Relaxed structures from a DFT study of P at the coincidence interface of Rh(111) with N-terminated WC-type TaN(0001)

They can include metastable forms and reference structures, such as a clean host or a free molecule. Learned potentials proposed many of the starting structures, and made any amorphous part.

A slab (N52PRh96Ta39), relaxed in r2SCAN with the first 42 atoms held:
188
Lattice="10.7495 0 0 -5.3747 9.3093 0 0 0 33.78" pbc="T T F"
Ta 4.554 0.231 13.391
Ta 7.436 0.96 13.391
Ta -0.397 1.681 13.361
Ta 2.486 2.393 13.37
Ta 5.363 3.092 13.391
Ta 8.27 3.801 13.37
Ta 0.41 4.53 13.402
Ta 3.281 5.257 13.361
Ta 6.184 5.95 13.358
Ta -1.655 6.654 13.361
Ta 1.222 7.397 13.37
Ta 4.126 8.129 13.358
Ta -3.707 8.822 13.358
N 9.144 0.483 14.499
N 1.273 1.152 14.492
N 4.922 4.809 14.499
N -2.947 5.472 14.492
N 2.904 6.967 14.492
N 5.784 7.633 14.461
N -2.088 8.299 14.499
N 4.104 1.91 14.599
N 7.043 2.641 14.599
N -0.821 3.291 14.59
N 2.099 4.084 14.59
N -0.048 6.216 14.59
N 0.832 9.04 14.599
Rh 7.085 0.591 16.331
Rh 4.41 0.719 16.331
Rh 3.083 2.949 16.259
Rh 5.859 2.972 16.331
Rh 8.452 3.007 16.259
Rh 0.443 7.636 16.259
Rh 9.723 0.604 16.385
Rh 1.655 0.696 16.383
Rh 0.285 2.982 16.377
Rh 1.813 5.197 16.377
Rh 4.528 5.25 16.385
Rh -0.869 5.412 16.377
Rh 7.215 5.369 16.383
Rh 3.107 7.526 16.383
Rh 5.784 7.633 16.429
Rh -2.273 7.738 16.385
P 4.547 0.235 5.402
N 4.174 1.702 6.405
N -1.914 8.489 6.401
N 0.627 9.131 6.404
N 9.097 0.484 6.496
N 1.325 1.168 6.46
N 6.963 2.556 6.466
N -0.832 3.337 6.521
N 2.052 4.053 6.501
N 4.943 4.76 6.484
N -2.893 5.476 6.495
N -0.028 6.288 6.465
N 2.89 6.935 6.483
N 5.799 7.628 6.478
Ta 7.456 0.937 7.517
Ta -0.367 1.66 7.492
Ta 2.48 2.404 7.516
Ta 5.361 3.11 7.515
Ta 8.234 3.779 7.497
Ta 0.392 4.576 7.501
Ta 3.289 5.25 7.494
Ta 6.2 5.949 7.487
Ta -1.677 6.67 7.512
Ta 1.251 7.397 7.514
Ta 4.14 8.121 7.487
Ta -3.728 8.812 7.506
Ta 4.546 0.234 7.832
N 9.085 0.483 9.089
N 1.23 1.195 9.073
N 4.13 1.921 9.097
N 7.032 2.626 9.08
N -0.827 3.34 9.099
N 2.059 4.048 9.095
N 4.967 4.763 9.084
N -2.889 5.482 9.088
N -0.002 6.189 9.08
N 2.878 6.91 9.083
N 5.781 7.645 9.077
N -2.082 8.336 9.091
N 0.839 9.062 9.097
Ta 4.545 0.235 10.547
Ta 7.445 0.953 10.481
Ta -0.416 1.671 10.466
Ta 2.474 2.389 10.477
Ta 5.375 3.105 10.481
Ta 8.269 3.812 10.471
Ta 0.408 4.527 10.481
Ta 3.302 5.246 10.467
Ta 6.198 5.962 10.46
Ta -1.659 6.667 10.473
Ta 1.238 7.389 10.477
Ta 4.125 8.114 10.46
Ta -3.73 8.827 10.466
N 9.091 0.48 11.879
N 1.254 1.195 11.871
N 4.134 1.92 11.917
N 7.026 2.614 11.905
N -0.822 3.335 11.896
N 2.061 4.062 11.895
N 4.954 4.766 11.878
N -2.902 5.467 11.872
N -0.01 6.194 11.894
N 2.876 6.927 11.871
N 5.782 7.634 11.859
N -2.073 8.339 11.891
N 0.828 9.065 11.918
Rh 1.73 2.212 18.544
Rh 4.439 2.219 18.527
Rh 7.143 2.2 18.527
Rh -2.257 4.55 18.544
Rh 1.761 6.833 18.544
Rh 0.401 9.177 18.527
Rh -0.958 2.199 18.553
Rh 0.411 4.532 18.565
Rh 3.116 4.513 18.554
Rh 5.817 4.529 18.559
Rh 4.453 6.844 18.572
Rh -3.613 6.877 18.572
Rh -0.926 6.884 18.553
Rh -4.982 9.184 18.572
Rh -2.289 9.215 18.558
Rh 3.081 9.161 18.558
Rh 0.406 1.433 20.743
Rh 3.102 1.429 20.741
Rh 5.786 1.43 20.733
Rh 8.467 1.436 20.734
Rh 4.441 3.748 20.734
Rh -0.936 3.762 20.736
Rh 1.753 3.751 20.736
Rh 7.128 3.755 20.74
Rh -2.27 6.088 20.742
Rh 0.419 6.085 20.736
Rh 3.1 6.079 20.743
Rh -0.924 8.415 20.734
Rh 1.755 8.415 20.74
Rh 5.789 6.079 20.754
Rh -3.616 8.417 20.754
Rh 4.437 8.413 20.754
Rh 1.756 0.659 22.948
Rh 4.443 0.657 22.944
Rh 7.131 0.654 22.944
Rh 9.82 0.656 22.946
Rh 3.102 2.986 22.945
Rh 5.79 2.983 22.944
Rh 8.478 2.981 22.945
Rh 4.444 5.311 22.946
Rh 7.135 5.309 22.948
Rh -2.274 7.636 22.946
Rh 0.41 7.636 22.945
Rh 3.099 7.636 22.947
Rh 5.788 7.638 22.95
Rh 0.415 2.985 22.952
Rh -0.929 5.308 22.952
Rh 1.755 5.31 22.951
Rh -0.932 2.207 25.127
Rh 1.758 2.209 25.127
Rh 4.444 2.209 25.125
Rh 7.13 2.206 25.125
Rh -2.275 4.532 25.127
Rh 0.412 4.535 25.129
Rh 3.1 4.535 25.127
Rh 5.787 4.533 25.125
Rh -3.618 6.861 25.126
Rh -0.933 6.863 25.127
Rh 1.753 6.864 25.127
Rh 4.442 6.862 25.126
Rh -4.962 9.191 25.126
Rh -2.274 9.191 25.125
Rh 0.41 9.19 25.125
Rh 3.098 9.19 25.125
Rh 0.416 1.432 27.279
Rh 3.102 1.432 27.279
Rh 5.791 1.432 27.279
Rh 8.478 1.432 27.278
Rh -0.928 3.76 27.281
Rh 1.758 3.759 27.281
Rh 4.446 3.759 27.278
Rh 7.135 3.76 27.279
Rh -2.272 6.087 27.28
Rh 0.417 6.086 27.281
Rh 3.104 6.087 27.279
Rh 5.791 6.087 27.278
Rh -3.616 8.413 27.278
Rh -0.927 8.413 27.279
Rh 1.76 8.412 27.279
Rh 4.448 8.413 27.278
